Relaxed point defects in CdGaPS (R3m)

Each is one defect in a periodic cell, named by the atoms that it adds and removes. Nearby atoms may have rearranged, and its site needn't be the most stable one. Unless it was free, the lattice is the bulk crystal's, which may come from another functional.

One interstitial P atom (Cd12Ga12P13S12, charge -1), loosely relaxed in r2SCAN:
49
Lattice="-7.8981 2.28 -6.6669 -1.9745 -7.98 -6.6669 -9.8727 1.14 6.6669" pbc="T T T"
P -11.191 -5.575 -11.308
P -9.066 -5.251 -11.029
Ga -9.626 -3.229 -10.037
S -3.976 -6.793 -7.902
S -5.871 -3.448 -7.759
S -7.884 -0.11 -7.798
S -13.832 -3.424 -7.748
S -9.823 -3.41 -7.736
Cd -11.842 -4.573 -6.73
Cd -7.855 -4.593 -6.668
Cd -15.869 -4.547 -6.666
Cd -3.925 -4.634 -6.584
Cd -5.929 -1.196 -6.591
Cd -13.79 -1.147 -6.623
Cd -9.884 -1.131 -6.578
P -11.788 -4.601 -4.21
P -15.671 -4.53 -4.166
P -3.861 -4.596 -4.067
P -7.78 -4.541 -4.147
P -9.928 -1.29 -4.072
P -13.798 -1.153 -4.107
P -5.929 -1.122 -4.084
P -17.604 -0.944 -4.136
P -12.121 2.215 -4.033
Ga -13.751 -5.678 -3.511
Ga -9.766 -5.633 -3.483
Ga -5.846 -5.778 -3.403
Ga -11.881 -2.39 -3.402
Ga -15.738 -2.271 -3.425
Ga -7.869 -2.286 -3.39
Ga -3.949 -2.307 -3.398
Ga -10.228 0.907 -3.352
Ga -14.025 1.112 -3.379
Ga -5.746 1.152 -3.354
S -9.878 -5.679 -1.186
S -11.857 -2.327 -1.079
S -7.884 -2.322 -1.074
S -3.928 -2.272 -1.062
S -13.875 1.123 -1.056
S -9.889 1.081 -1.073
S -5.837 1.083 -1.042
Cd -9.883 -3.469 0.042
Cd -11.882 -0.04 0.021
Cd -7.869 -0.031 -0.009
Cd -3.804 -0.027 0.142
P -11.886 0.006 2.531
P -7.951 0.083 2.506
Ga -9.874 -1.013 3.222
Cd -9.937 1.041 6.457

One interstitial P atom (Cd12Ga12P13S12, charge -3), loosely relaxed in r2SCAN:
49
Lattice="-7.8981 2.28 -6.6669 -1.9745 -7.98 -6.6669 -9.8727 1.14 6.6669" pbc="T T T"
P -9.792 -5.756 -10.852
Ga -9.854 -3.511 -10.098
S -3.88 -6.71 -7.802
S -13.879 -3.535 -7.77
S -9.843 -3.432 -7.767
S -5.961 -3.38 -7.646
S -7.689 -0.127 -7.62
Cd -11.842 -4.541 -6.653
Cd -7.928 2.167 -6.729
Cd -15.806 -4.759 -6.59
Cd -7.912 -4.619 -6.63
Cd -3.947 -4.5 -6.595
Cd -9.716 -1.126 -6.626
Cd -14.11 -1.354 -6.47
P -17.877 -1.185 -4.181
P -11.818 2.19 -4.222
P -3.998 -4.72 -4.074
P -7.89 -4.606 -4.115
P -11.754 -4.482 -4.135
P -15.873 -4.274 -4.083
P -9.873 -1.161 -4.102
P -13.893 -1.145 -4.007
P -5.844 -1.255 -3.941
Ga -9.826 -5.772 -3.454
Ga -13.855 -5.344 -3.536
Ga -9.802 1.139 -3.503
Ga -5.962 -5.844 -3.449
Ga -7.899 -2.307 -3.38
Ga -11.852 -2.237 -3.397
Ga -5.798 1.102 -3.422
Ga -13.798 1.168 -3.386
Ga -15.938 -2.116 -3.291
Ga -4.02 -2.606 -3.051
S -9.671 1.236 -1.214
S -9.827 -5.836 -1.138
S -11.843 -2.295 -1.1
S -13.61 1.001 -1.11
S -5.808 1.098 -1.09
S -7.983 -2.343 -1.045
S -4.145 -2.58 -0.714
Cd -3.79 -0.129 -0.127
Cd -9.952 -3.606 -0.009
Cd -7.811 -0.03 0.015
Cd -11.314 -0.113 0.176
Cd -15.602 0.034 0.21
P -12.742 0.817 2.061
Ga -10.106 -1.051 2.35
P -7.845 -0.034 2.52
P -11.917 -0.35 3.698

One interstitial P atom (Cd12Ga12P13S12, charge +2, atomic moments summing to 0.5 μB), loosely relaxed in r2SCAN:
49
Lattice="-7.8981 2.28 -6.6669 -1.9745 -7.98 -6.6669 -9.8727 1.14 6.6669" pbc="T T T"
P -9.812 -5.743 -10.802
Ga -9.795 -3.487 -9.992
S -5.84 -3.548 -7.85
S -3.879 -6.897 -7.774
S -13.856 -3.38 -7.825
S -9.845 -3.499 -7.681
S -7.83 -0.014 -7.719
Cd -7.815 -4.734 -6.918
Cd -19.674 -4.566 -6.653
Cd -15.771 -4.598 -6.68
Cd -3.919 -4.652 -6.641
Cd -11.929 -4.486 -6.624
Cd -9.765 -1.217 -6.627
P -7.694 -4.681 -4.358
P -5.559 -1.279 -4.404
P -15.755 -4.659 -4.172
P -13.893 -1.129 -4.211
P -11.804 2.241 -4.205
P -3.82 -4.66 -4.142
P -11.832 -4.519 -4.124
P -10.115 -1.032 -4.097
P -17.755 -1.166 -3.987
P -6.865 -2.808 -3.608
Ga -5.758 -5.819 -3.45
Ga -15.789 -2.362 -3.498
Ga -13.758 1.132 -3.452
Ga -5.884 1.05 -3.483
Ga -13.757 -5.723 -3.412
Ga -3.644 -2.403 -3.435
Ga -12.031 -2.272 -3.4
Ga -9.856 1.244 -3.401
Ga -9.861 -5.601 -3.346
Ga -8.629 -1.848 -2.629
S -5.89 0.906 -1.182
S -13.7 1.139 -1.15
S -9.804 -5.624 -1.062
S -3.873 -2.383 -1.125
S -11.91 -2.258 -1.1
S -9.872 1.232 -1.097
S -8.192 -2.12 -0.516
Cd -15.673 -0.102 -0.277
Cd -5.97 -3.372 -0.089
Cd -3.85 -0.095 -0.046
Cd -11.775 -0.012 0.025
Cd -10.198 -3.523 0.236
Cd -7.932 0.324 0.194
P -11.674 -0.007 2.53
P -7.795 0.096 2.654
Ga -9.753 -1.129 3.29

One interstitial P atom (Cd12Ga12P13S12, charge -2, atomic moments summing to 0.5 μB), loosely relaxed in r2SCAN:
49
Lattice="-7.8981 2.28 -6.6669 -1.9745 -7.98 -6.6669 -9.8727 1.14 6.6669" pbc="T T T"
P -9.813 -5.747 -10.849
Ga -9.871 -3.499 -10.106
S -3.869 -6.712 -7.797
S -13.885 -3.535 -7.767
S -9.844 -3.414 -7.782
S -5.959 -3.381 -7.662
S -7.679 -0.135 -7.624
Cd -11.839 -4.524 -6.664
Cd -7.92 2.156 -6.721
Cd -15.805 -4.761 -6.594
Cd -7.918 -4.59 -6.631
Cd -3.961 -4.5 -6.595
Cd -9.728 -1.114 -6.633
Cd -14.103 -1.352 -6.487
P -17.859 -1.199 -4.225
P -11.846 2.192 -4.201
P -4.01 -4.71 -4.081
P -7.903 -4.603 -4.116
P -11.758 -4.444 -4.146
P -15.895 -4.338 -4.082
P -9.853 -1.141 -4.103
P -13.891 -1.159 -4.024
P -5.848 -1.25 -3.949
Ga -9.863 -5.748 -3.457
Ga -13.821 -5.333 -3.511
Ga -9.818 1.145 -3.486
Ga -5.975 -5.837 -3.442
Ga -7.893 -2.309 -3.379
Ga -11.83 -2.207 -3.401
Ga -13.84 1.139 -3.393
Ga -5.856 1.099 -3.404
Ga -15.913 -2.149 -3.302
Ga -4.037 -2.604 -3.056
P -2.046 -1.501 -2.915
S -9.66 1.227 -1.19
S -9.83 -5.855 -1.148
S -11.835 -2.305 -1.095
S -7.979 -2.334 -1.052
S -13.617 1 -1.116
S -5.802 1.119 -1.081
S -4.145 -2.553 -0.718
Cd -9.937 -3.623 -0.054
Cd -3.792 -0.108 -0.102
Cd -7.772 -0.031 0.001
Cd -11.328 -0.13 0.101
Cd -15.599 0.025 0.208
P -12.588 0.8 2.022
Ga -10.091 -1.104 2.549
P -7.903 -0.025 2.502

One interstitial Cd atom (Cd13Ga12P12S12, charge +2), relaxed in r2SCAN:
49
Lattice="-7.8981 2.28 -6.6669 -1.9745 -7.98 -6.6669 -9.8727 1.14 6.6669" pbc="T T T"
P -9.878 -5.703 -10.775
Ga -9.86 -3.421 -10.103
S -3.953 -6.72 -7.778
S -13.805 -3.41 -7.767
S -9.854 -3.447 -7.794
S -5.944 -3.433 -7.772
S -7.794 -0.065 -7.777
Cd -11.842 -4.55 -6.68
Cd -15.784 -4.543 -6.684
Cd -7.907 -4.565 -6.636
Cd -19.594 -4.47 -6.579
Cd -3.966 -4.42 -6.592
Cd -9.872 -1.309 -6.551
Cd -13.967 -1.222 -6.562
Cd -5.81 -1.226 -6.592
P -15.829 -4.533 -4.173
P -11.82 -4.539 -4.172
P -17.763 -1.184 -4.171
P -7.904 -4.562 -4.134
P -3.96 -4.602 -4.117
P -13.822 -1.143 -4.088
P -9.88 -1.14 -4.081
P -5.966 -1.128 -4.117
P -11.849 2.276 -4.08
Ga -13.826 -5.587 -3.565
Ga -9.871 -5.702 -3.458
Ga -4.048 -2.336 -3.505
Ga -5.95 -5.7 -3.412
Ga -15.787 -2.276 -3.422
Ga -11.851 -2.284 -3.421
Ga -7.914 -2.3 -3.413
Ga -13.823 1.135 -3.423
Ga -9.869 1.142 -3.422
Ga -5.917 1.151 -3.437
Cd -1.966 -1.136 -1.705
S -9.837 -5.682 -1.147
S -11.841 -2.319 -1.101
S -7.882 -2.27 -1.102
S -4.041 -2.334 -1.073
S -13.85 1.161 -1.102
S -9.839 1.16 -1.107
S -5.937 1.169 -1.128
Cd -11.838 0.002 -0.178
Cd -9.848 -3.421 -0.015
Cd -7.887 0 -0.013
Cd -4.094 0.088 0.116
P -11.855 -0.007 2.409
P -7.863 0.009 2.495
Ga -9.772 -1.202 3.107

One interstitial Ga atom (Cd12Ga13P12S12, charge +3), relaxed in r2SCAN:
49
Lattice="-7.8981 2.28 -6.6669 -1.9745 -7.98 -6.6669 -9.8727 1.14 6.6669" pbc="T T T"
P -9.875 -5.7 -10.721
Ga -9.852 -3.413 -10.078
S -3.95 -6.949 -7.796
S -9.85 -3.44 -7.772
S -5.954 -3.435 -7.761
S -7.996 0.055 -7.798
S -13.761 -3.368 -7.738
Cd -11.828 -4.56 -6.65
Cd -15.746 -4.503 -6.668
Cd -7.915 -4.57 -6.603
Cd -4.006 -4.502 -6.607
Cd -5.905 -1.215 -6.606
Cd -19.55 -4.451 -6.506
Cd -9.908 -1.35 -6.471
Cd -13.911 -1.189 -6.535
P -15.827 -4.52 -4.155
P -17.753 -1.185 -4.154
P -7.903 -4.562 -4.103
P -3.962 -4.629 -4.122
P -11.806 -4.53 -4.142
P -13.797 -1.125 -4.059
P -5.991 -1.111 -4.121
P -9.875 -1.14 -4.017
P -11.842 2.275 -4.014
Ga -13.82 -5.556 -3.58
Ga -4.076 -2.351 -3.575
Ga -9.868 -5.699 -3.419
Ga -5.955 -5.694 -3.38
Ga -15.769 -2.263 -3.414
Ga -11.845 -2.283 -3.374
Ga -7.907 -2.309 -3.376
Ga -13.822 1.144 -3.374
Ga -9.863 1.141 -3.369
Ga -5.908 1.159 -3.409
Ga -1.986 -1.142 -1.806
S -9.827 -5.672 -1.113
S -7.826 -2.252 -1.068
S -3.867 -2.23 -1.129
S -5.925 1.168 -1.103
S -11.861 -2.372 -1.049
S -9.872 1.139 -1.048
S -13.911 1.178 -1.05
Cd -11.899 -0.025 -0.204
Cd -9.803 -3.403 0
Cd -7.886 0.019 0.018
Cd -4.143 0.077 0.199
P -11.854 -0.001 2.508
P -7.853 0.019 2.525
Ga -9.751 -1.208 3.087

S in place of one Cd atom (Cd11Ga12P12S13, charge +2), loosely relaxed in r2SCAN:
48
Lattice="-7.8981 2.28 -6.6669 -1.9745 -7.98 -6.6669 -9.8727 1.14 6.6669" pbc="T T T"
S -9.908 -5.707 -12.907
P -9.982 -5.591 -10.79
Ga -9.925 -3.227 -10.05
S -7.898 -0.065 -7.858
S -5.843 -3.516 -7.778
S -9.852 -3.422 -7.773
S -13.83 -3.4 -7.746
S -3.564 -7.077 -7.22
Cd -15.812 -4.582 -6.702
Cd -11.855 -4.545 -6.69
Cd -7.872 -4.546 -6.654
Cd -9.88 -1.097 -6.697
P -15.79 -4.558 -4.155
P -11.829 -4.551 -4.158
P -17.757 -1.17 -4.165
P -13.838 -1.126 -4.163
P -9.904 -1.142 -4.174
P -5.982 -1.133 -4.205
P -7.924 -4.548 -4.131
P -4.011 -4.491 -4.097
P -11.928 2.328 -4.109
Ga -13.786 -5.736 -3.769
Ga -5.902 1.11 -3.498
Ga -9.878 -5.727 -3.445
Ga -5.963 -5.66 -3.382
Ga -15.776 -2.285 -3.426
Ga -11.888 -2.268 -3.45
Ga -7.932 -2.266 -3.425
Ga -4.008 -2.206 -3.437
Ga -13.883 1.126 -3.407
Ga -10.072 1.081 -3.406
S -5.879 1.182 -1.175
S -9.87 -5.733 -1.136
S -11.812 -2.317 -1.133
S -7.899 -2.261 -1.122
S -3.95 -2.222 -1.126
S -13.811 1.112 -1.103
S -9.833 1.153 -1.132
Cd -15.821 -0.048 -0.069
Cd -11.826 -0.036 -0.05
Cd -9.839 -3.47 -0.029
Cd -5.929 -3.387 -0.014
Cd -7.835 0.009 -0.033
Cd -13.733 -3.391 0.079
Cd -4.012 -0.026 0.067
P -11.853 -0.046 2.487
P -7.908 -0.004 2.479
Ga -9.865 -1.156 3.197

S in place of one Cd atom (Cd11Ga12P12S13, charge +1, atomic moments summing to 0.7 μB), loosely relaxed in r2SCAN:
48
Lattice="-7.8981 2.28 -6.6669 -1.9745 -7.98 -6.6669 -9.8727 1.14 6.6669" pbc="T T T"
S -9.927 -5.689 -12.784
P -10.028 -5.603 -10.665
Ga -9.902 -3.257 -10.029
S -7.884 -0.003 -7.887
S -5.83 -3.502 -7.792
S -13.835 -3.407 -7.757
S -9.844 -3.385 -7.739
S -3.566 -7.083 -7.194
Cd -15.856 -4.562 -6.734
Cd -11.85 -4.536 -6.696
Cd -7.855 -4.542 -6.681
Cd -9.831 -1.045 -6.698
P -15.8 -4.558 -4.172
P -11.827 -4.548 -4.166
P -7.903 -4.543 -4.168
P -17.769 -1.171 -4.19
P -13.84 -1.128 -4.167
P -9.905 -1.127 -4.167
P -5.981 -1.124 -4.208
P -3.992 -4.501 -4.091
P -11.928 2.308 -4.091
Ga -13.788 -5.736 -3.793
Ga -9.845 -5.72 -3.471
Ga -11.881 -2.263 -3.458
Ga -5.92 1.123 -3.482
Ga -5.954 -5.668 -3.4
Ga -15.783 -2.279 -3.444
Ga -7.931 -2.266 -3.446
Ga -4.01 -2.217 -3.436
Ga -13.879 1.135 -3.414
Ga -10.039 1.1 -3.37
S -9.892 -5.746 -1.203
S -5.863 1.163 -1.16
S -11.817 -2.317 -1.136
S -7.906 -2.278 -1.138
S -3.955 -2.234 -1.121
S -13.826 1.111 -1.102
S -9.862 1.137 -1.081
Cd -9.85 -3.522 -0.062
Cd -15.856 -0.027 -0.082
Cd -5.932 -3.396 -0.017
Cd -11.858 -0.049 -0.036
Cd -7.839 -0.008 -0.043
Cd -13.731 -3.425 0.075
Cd -3.966 -0.03 0.078
P -11.859 -0.051 2.497
P -7.904 -0.003 2.462
Ga -9.847 -1.168 3.18

S in place of one Ga atom (Cd12Ga11P12S13, charge +1), relaxed in r2SCAN:
48
Lattice="-7.8981 2.28 -6.6669 -1.9745 -7.98 -6.6669 -9.8727 1.14 6.6669" pbc="T T T"
Cd -9.845 -5.686 -13.174
P -9.854 -5.695 -10.693
Ga -9.878 -3.384 -10.087
S -13.881 -3.426 -7.799
S -9.887 -3.359 -7.774
S -5.889 -3.406 -7.763
S -3.882 -6.871 -7.742
S -7.885 0.068 -7.739
Cd -11.869 -4.554 -6.807
Cd -7.907 -4.569 -6.839
Cd -3.939 -4.585 -6.673
Cd -9.864 -1.087 -6.673
Cd -5.936 -1.128 -6.671
Cd -15.804 -4.58 -6.56
P -11.782 -4.592 -4.267
P -7.969 -4.605 -4.304
P -3.995 -4.567 -4.153
P -13.836 -1.15 -4.151
P -5.952 -1.181 -4.151
P -9.869 -1.111 -4.158
P -11.818 2.261 -4.158
P -15.716 -4.584 -4.068
P -17.75 -1.069 -4.068
S -9.854 -5.692 -3.635
Ga -13.772 -5.768 -3.368
Ga -5.946 -5.753 -3.432
Ga -15.799 -2.285 -3.409
Ga -7.952 -2.279 -3.426
Ga -3.978 -2.299 -3.424
Ga -11.8 -2.238 -3.404
Ga -9.85 1.149 -3.39
Ga -5.888 1.112 -3.421
Ga -13.761 1.157 -3.403
S -11.83 -2.303 -1.107
S -7.927 -2.332 -1.127
S -3.968 -2.296 -1.111
S -9.922 1.108 -1.088
S -5.874 1.091 -1.109
S -13.828 1.157 -1.106
S -9.863 -5.697 -0.754
Cd -7.9 -0.024 -0.139
Cd -5.941 -3.436 -0.009
Cd -11.901 -0.038 0.009
Cd -3.897 -0.027 -0.007
Cd -9.887 -3.421 0.108
P -7.894 0.067 2.4
P -11.873 -0.024 2.527
Ga -9.899 -1.077 3.303

S in place of one Ga atom (Cd12Ga11P12S13, charge +2, atomic moments summing to 0.6 μB), relaxed in r2SCAN:
48
Lattice="-7.8981 2.28 -6.6669 -1.9745 -7.98 -6.6669 -9.8727 1.14 6.6669" pbc="T T T"
P -9.835 -5.685 -10.758
Ga -9.885 -3.388 -10.101
S -3.906 -6.851 -7.763
S -13.834 -3.419 -7.763
S -9.872 -3.372 -7.788
S -5.919 -3.423 -7.754
S -7.881 0.034 -7.764
Cd -11.822 -4.572 -6.779
Cd -7.926 -4.581 -6.778
Cd -3.964 -4.579 -6.659
Cd -5.945 -1.153 -6.657
Cd -13.811 -1.138 -6.661
Cd -9.867 -1.105 -6.678
Cd -15.75 -4.604 -6.607
Cd -7.916 2.263 -6.584
P -11.777 -4.597 -4.216
P -7.982 -4.617 -4.212
P -9.871 -1.11 -4.161
P -11.818 2.259 -4.161
P -15.741 -4.57 -4.109
P -4.004 -4.565 -4.145
P -13.844 -1.157 -4.139
P -5.96 -1.19 -4.142
P -17.755 -1.092 -4.109
S -9.868 -5.698 -3.573
Ga -13.802 -5.774 -3.384
Ga -5.92 -5.775 -3.395
Ga -15.808 -2.287 -3.397
Ga -7.963 -2.252 -3.391
Ga -3.981 -2.299 -3.419
Ga -11.801 -2.216 -3.388
Ga -13.738 1.141 -3.387
Ga -5.894 1.108 -3.433
Ga -9.836 1.157 -3.422
S -11.856 -2.299 -1.1
S -7.901 -2.297 -1.093
S -3.954 -2.289 -1.11
S -13.84 1.134 -1.099
S -9.906 1.116 -1.113
S -5.875 1.108 -1.12
S -9.851 -5.692 -0.867
Cd -7.891 0.024 -0.109
Cd -11.881 -0.024 -0.002
Cd -3.911 -0.022 -0.011
Cd -9.884 -3.365 0.06
P -11.879 -0.023 2.513
P -7.888 0.081 2.453
Ga -9.922 -1.09 3.281

P in place of one Cd atom (Cd11Ga12P13S12, charge +3), loosely relaxed in r2SCAN:
48
Lattice="-7.8981 2.28 -6.6669 -1.9745 -7.98 -6.6669 -9.8727 1.14 6.6669" pbc="T T T"
P -9.856 -5.691 -11.119
Ga -9.892 -3.331 -10.182
S -9.852 -3.445 -7.856
S -13.887 -3.419 -7.744
S -5.955 -3.44 -7.719
S -3.651 -7.003 -7.546
S -7.89 0.343 -7.542
Cd -11.859 -4.547 -6.722
Cd -9.951 -1.211 -6.658
Cd -15.744 -4.631 -6.559
Cd -7.954 -4.591 -6.604
Cd -3.946 -4.486 -6.616
Cd -5.859 -1.177 -6.615
Cd -13.813 -1.135 -6.647
P -11.844 -4.536 -4.165
P -9.87 -1.179 -4.161
P -11.883 2.3 -4.161
P -7.932 -4.579 -4.068
P -4.003 -4.553 -4.123
P -5.945 -1.187 -4.122
P -13.815 -1.136 -4.126
P -15.745 -4.556 -4.044
P -17.736 -1.102 -4.039
Ga -9.941 1.101 -3.557
Ga -13.744 -5.739 -3.538
Ga -9.921 -5.725 -3.537
Ga -5.856 1.081 -3.511
Ga -5.951 -5.714 -3.392
Ga -15.753 -2.262 -3.372
Ga -11.85 -2.263 -3.42
Ga -7.923 -2.296 -3.389
Ga -3.959 -2.285 -3.423
Ga -13.811 1.128 -3.42
S -9.798 1.182 -1.233
S -5.934 1.171 -1.185
S -11.845 -2.296 -1.099
S -7.93 -2.338 -1.074
S -3.928 -2.268 -1.113
S -13.836 1.148 -1.099
S -10.141 -5.855 -0.854
Cd -11.783 0.037 -0.087
Cd -7.891 -0.017 -0.054
Cd -4.049 -0.032 0.009
Cd -9.909 -3.338 0.112
P -11.862 -0.011 2.484
P -7.878 -0.006 2.504
Ga -9.866 -1.057 3.135
P -9.863 1.149 6.574

P in place of one Cd atom (Cd11Ga12P13S12, charge +1), loosely relaxed in r2SCAN:
48
Lattice="-7.8981 2.28 -6.6669 -1.9745 -7.98 -6.6669 -9.8727 1.14 6.6669" pbc="T T T"
P -9.88 -5.704 -10.695
Ga -9.882 -3.455 -10.03
S -3.736 -6.962 -7.817
S -13.898 -3.422 -7.756
S -7.896 0.246 -7.811
S -5.91 -3.412 -7.743
S -9.827 -3.302 -7.707
Cd -7.913 -4.57 -6.654
Cd -11.843 -4.498 -6.732
Cd -13.816 -1.137 -6.654
Cd -15.835 -4.595 -6.613
Cd -3.95 -4.588 -6.617
Cd -5.943 -1.128 -6.615
Cd -9.877 -1.039 -6.576
P -11.857 -4.533 -4.207
P -15.816 -4.565 -4.091
P -7.911 -4.565 -4.13
P -3.961 -4.59 -4.101
P -17.783 -1.155 -4.091
P -13.82 -1.14 -4.136
P -9.875 -1.105 -4.074
P -5.954 -1.136 -4.099
P -11.821 2.265 -4.075
Ga -13.798 -5.72 -3.572
Ga -9.9 -5.712 -3.589
Ga -5.948 -5.71 -3.414
Ga -15.779 -2.271 -3.413
Ga -11.846 -2.274 -3.436
Ga -7.923 -2.291 -3.414
Ga -3.977 -2.297 -3.436
Ga -13.816 1.138 -3.439
Ga -5.96 1.148 -3.364
Ga -9.833 1.166 -3.32
S -10.027 -5.793 -1.19
S -11.867 -2.327 -1.109
S -7.939 -2.348 -1.089
S -3.94 -2.275 -1.108
S -13.871 1.145 -1.111
S -9.877 1.137 -1.009
S -5.8 1.118 -1.041
Cd -7.845 -0.031 -0.065
Cd -11.894 -0.028 -0.041
Cd -9.923 -3.442 0.053
Cd -3.864 -0.054 0.09
P -11.885 -0.025 2.478
P -7.88 -0.018 2.46
Ga -9.874 -1.11 3.099
P -9.832 1.164 6.325

P in place of one Cd atom (Cd11Ga12P13S12, charge +2, atomic moments summing to 0.6 μB), loosely relaxed in r2SCAN:
48
Lattice="-7.8981 2.28 -6.6669 -1.9745 -7.98 -6.6669 -9.8727 1.14 6.6669" pbc="T T T"
P -9.856 -5.692 -10.705
Ga -9.88 -3.373 -10.067
S -3.696 -6.981 -7.751
S -13.903 -3.421 -7.753
S -7.893 0.289 -7.751
S -9.837 -3.354 -7.749
S -5.933 -3.425 -7.731
Cd -11.858 -4.511 -6.726
Cd -13.818 -1.137 -6.653
Cd -15.804 -4.614 -6.591
Cd -7.93 -4.579 -6.618
Cd -3.947 -4.545 -6.622
Cd -9.902 -1.092 -6.614
Cd -5.909 -1.145 -6.621
P -11.846 -4.535 -4.197
P -15.778 -4.563 -4.073
P -7.928 -4.574 -4.092
P -3.974 -4.576 -4.114
P -5.949 -1.156 -4.113
P -17.763 -1.127 -4.074
P -13.821 -1.141 -4.133
P -9.872 -1.136 -4.115
P -11.847 2.283 -4.114
Ga -13.766 -5.729 -3.564
Ga -9.917 -5.725 -3.55
Ga -5.951 -5.708 -3.406
Ga -15.772 -2.267 -3.395
Ga -11.849 -2.271 -3.437
Ga -7.923 -2.294 -3.405
Ga -3.965 -2.292 -3.44
Ga -13.816 1.132 -3.438
Ga -9.892 1.133 -3.414
Ga -5.885 1.107 -3.4
S -10.104 -5.835 -1.069
S -7.941 -2.351 -1.086
S -11.859 -2.313 -1.112
S -3.938 -2.274 -1.117
S -13.857 1.146 -1.113
S -5.849 1.136 -1.082
S -9.836 1.162 -1.103
Cd -11.844 0.003 -0.069
Cd -7.863 -0.035 -0.06
Cd -9.925 -3.402 0.074
Cd -3.925 -0.049 0.054
P -11.873 -0.018 2.467
P -7.876 -0.01 2.47
Ga -9.866 -1.081 3.103
P -9.864 1.144 6.386

Cd in place of one S atom (Cd13Ga12P12S11, charge +4), relaxed in r2SCAN:
48
Lattice="-7.8981 2.28 -6.6669 -1.9745 -7.98 -6.6669 -9.8727 1.14 6.6669" pbc="T T T"
P -9.868 -5.703 -10.629
Ga -9.911 -3.395 -10.055
S -3.838 -6.783 -7.771
S -5.886 -3.422 -7.774
S -13.881 -3.346 -7.81
S -7.853 0.044 -7.787
S -9.83 -3.358 -7.744
Cd -7.868 -4.529 -6.696
Cd -11.854 -4.44 -6.735
Cd -13.748 -1.089 -6.651
Cd -3.96 -4.541 -6.594
Cd -9.949 -1.154 -6.578
Cd -5.926 -1.273 -6.542
Cd -15.33 -4.708 -6.396
Cd -8.34 2.103 -6.339
P -11.905 -4.511 -4.18
P -7.868 -4.538 -4.156
P -13.809 -1.167 -4.153
P -11.8 2.289 -4.173
P -3.964 -4.558 -4.102
P -17.777 -1.2 -4.101
P -5.935 -1.15 -4.067
P -9.863 -1.108 -4.089
Ga -9.888 -5.598 -4.047
P -15.793 -4.566 -4.014
Ga -13.719 1.101 -3.587
Ga -5.917 -5.727 -3.462
Ga -13.801 -5.732 -3.404
Ga -15.763 -2.262 -3.412
Ga -7.922 -2.265 -3.43
Ga -3.975 -2.304 -3.382
Ga -11.815 -2.243 -3.435
Ga -5.911 1.109 -3.385
Ga -9.892 1.143 -3.343
Cd -15.803 2.687 -1.767
S -7.904 -2.393 -1.1
S -11.874 -2.301 -1.118
S -3.898 -2.23 -1.082
S -13.865 1.192 -1.147
S -5.881 1.162 -1.071
S -9.96 1.2 -1.037
Cd -7.916 -0.019 -0.308
Cd -11.842 -0.067 0.041
Cd -3.89 0.056 -0.025
Cd -9.915 -3.139 0.132
P -7.912 -0.023 2.386
P -11.911 0.002 2.535
Ga -9.981 -1.19 3.124

Cd in place of one S atom (Cd13Ga12P12S11, charge -2), loosely relaxed in r2SCAN:
48
Lattice="-7.8981 2.28 -6.6669 -1.9745 -7.98 -6.6669 -9.8727 1.14 6.6669" pbc="T T T"
P -9.835 -5.682 -10.593
Ga -9.87 -3.379 -9.971
S -14.189 -3.501 -7.859
S -5.854 -3.376 -7.78
S -9.989 -3.323 -7.663
S -7.858 0.284 -7.654
S -3.687 -6.95 -7.649
Cd -7.907 -4.561 -6.947
Cd -12.128 -4.457 -6.766
Cd -9.803 -0.979 -6.677
Cd -16.235 -4.944 -6.346
Cd -19.106 -4.169 -6.335
P -7.826 -4.517 -4.461
P -11.878 -4.535 -4.271
P -13.827 -1.139 -4.241
P -9.866 -1.113 -4.156
P -11.816 2.269 -4.153
P -3.942 -4.568 -4.133
P -5.924 -1.134 -4.129
P -15.716 -4.61 -3.908
P -17.77 -1.056 -3.947
Ga -9.811 -5.662 -3.786
Ga -5.977 -5.681 -3.511
Ga -11.852 -2.273 -3.494
Ga -7.908 -2.338 -3.509
Ga -13.82 1.138 -3.494
Ga -15.767 -2.263 -3.43
Ga -3.948 -2.284 -3.433
Ga -9.861 1.142 -3.38
Ga -13.721 -5.7 -3.295
Ga -5.888 1.114 -3.291
Cd -9.404 -5.506 -1.402
S -8.154 -2.544 -1.189
S -11.93 -2.161 -1.175
S -13.755 1.001 -1.174
S -4.017 -2.321 -1.108
S -9.832 1.17 -1.06
S -5.903 0.993 -0.985
Cd -6.06 -3.493 -0.095
Cd -7.96 -0.284 -0.098
Cd -13.788 -3.482 -0.017
Cd -3.781 -0.026 -0.007
Cd -15.834 0.062 -0.013
Cd -11.79 0.029 0.071
Cd -10.381 -3.629 0.251
P -7.897 -0.042 2.392
P -11.824 0.008 2.592
Ga -9.819 -1.071 3.366

Cd in place of one S atom (Cd13Ga12P12S11, charge -4), loosely relaxed in r2SCAN:
48
Lattice="-7.8981 2.28 -6.6669 -1.9745 -7.98 -6.6669 -9.8727 1.14 6.6669" pbc="T T T"
P -9.96 -5.74 -10.611
Ga -9.865 -3.426 -10.025
S -13.577 -3.424 -7.962
S -8.047 0.108 -7.765
S -3.962 -6.887 -7.68
S -9.858 -3.454 -7.706
S -5.784 -3.224 -7.689
Cd -7.749 -4.537 -6.824
Cd -11.859 -4.703 -6.683
Cd -9.962 -1.123 -6.722
Cd -19.617 -4.284 -6.434
Cd -15.556 -3.645 -6.189
P -7.855 -4.557 -4.342
P -11.871 -4.606 -4.191
P -3.904 -4.567 -4.207
P -9.901 -1.153 -4.204
P -5.922 -1.115 -4.183
P -11.881 2.255 -4.182
P -17.781 -1.173 -4.084
P -13.795 -1.157 -4.117
P -15.768 -4.61 -3.863
Ga -5.909 -5.689 -3.564
Ga -7.89 -2.307 -3.569
Ga -9.824 -5.721 -3.504
Ga -3.956 -2.291 -3.479
Ga -13.878 1.139 -3.452
Ga -11.824 -2.339 -3.416
Ga -9.954 1.093 -3.371
Ga -5.95 1.125 -3.365
Ga -13.787 -5.76 -3.35
Ga -15.787 -2.264 -3.331
S -8.043 -2.446 -1.301
Cd -9.538 -6.678 -1.24
S -11.586 -2.498 -1.12
S -4.086 -2.319 -1.146
S -10.022 0.996 -1.065
S -13.854 1.44 -1.147
S -6.004 1.078 -1.044
Cd -13.679 -3.391 -0.07
Cd -8.022 -0.26 -0.145
Cd -12.127 -0.184 -0.101
Cd -9.855 -4.213 0.026
Cd -6.114 -3.481 -0.027
Cd -3.978 -0.058 -0.021
Cd -15.823 0.318 -0.033
P -7.955 -0.102 2.33
P -11.868 -0.026 2.491
Ga -9.896 -1.18 3.221
